Relaxed surfaces of HgBeSe2 (I-42d)

Miller indices refer to the conventional cell with roughly a = 5.8 Å, c = 10.9 Å. A slab's termination, or an adsorbate's site, needn't be the most stable one. Unless it was free, the lattice is the bulk crystal's, which may come from another functional.

A (100) slab (8 Be, 8 Hg and 16 Se atoms), relaxed in r2SCAN:
32
Lattice="5.7427 0 0 0 10.844 0 0 0 25.6254" pbc="T T F"
Hg 2.951 2.584 8.144
Se 1.439 6.762 8.067
Be 2.738 8.288 8.261
Se 4.843 4.107 8.391
Se 4.088 9.781 8.448
Se 1.161 1.072 8.826
Be 5.716 2.673 9.932
Hg 2.978 5.424 9.881
Hg 5.74 8.18 9.871
Be 2.818 0.009 10.005
Se 4.245 1.39 11.082
Se 1.101 4.09 11.311
Se 1.806 9.453 11.424
Se 4.348 6.813 11.708
Be 0.034 5.436 12.767
Hg 5.681 10.781 12.773
Hg 2.81 2.774 12.852
Be 2.905 8.119 12.859
Se 1.477 6.742 13.918
Se 4.678 4.102 14.202
Se 3.973 9.465 14.314
Se 1.373 1.321 14.543
Be 5.689 2.702 15.62
Be 2.844 0.038 15.693
Hg 0.107 8.131 15.744
Hg 2.868 5.375 15.754
Se 4.032 1.639 16.799
Se 1.217 3.774 17.177
Se 1.972 9.448 17.235
Be 5.609 5.267 17.364
Hg 0.079 0.127 17.481
Se 4.311 6.793 17.559
